Relaxed crystal structures

RbAg2Te2 (P21/m), relaxed in r2SCAN+rVV10:
{"group": "P2_1/m", "cell": {"a": 5.054, "b": 5.001, "c": 11.275, "beta": 90.32}, "sites": [["Rb", "2e", 0.2458, 0.25, 0.2445], ["Ag", "2e", 0.2487, 0.25, 0.6242], ["Ag", "2e", 0.7896, 0.25, 0.0005], ["Te", "2e", 0.2776, 0.25, 0.8701], ["Te", "2e", 0.7494, 0.25, 0.5011]]}

RbAg2Te2 (I4/mmm), relaxed in r2SCAN+rVV10:
{"group": "I4/mmm", "cell": {"a": 4.329, "c": 15.981}, "sites": [["Rb", "2a", 0, 0, 0], ["Ag", "4d", 0, 0.5, 0.25], ["Te", "4e", 0, 0, 0.3643]]}

BiIn3Te2 (P-3m1), relaxed in r2SCAN+rVV10:
{"group": "P-3m1", "cell": {"a": 4.379, "c": 10.743}, "sites": [["Bi", "1a", 0, 0, 0], ["In", "1b", 0, 0, 0.5], ["In", "2d", "1/3", "2/3", 0.1631], ["Te", "2d", "1/3", "2/3", 0.668]]}

AgCdGaTe3 (I-42d), relaxed in r2SCAN+rVV10:
{"group": "I-42d", "cell": {"a": 6.385, "c": 37.182}, "sites": [["Cd", "4a", 0, 0, 0], ["Cd", "4b", 0, 0, 0.5], ["Ag", "8c", 0, 0, 0.3335], ["Ga", "8c", 0, 0, 0.1641], ["Te", "8d", 0.239, 0.25, 0.125], ["Te", "16e", 0.2394, 0.7356, 0.0449]]}
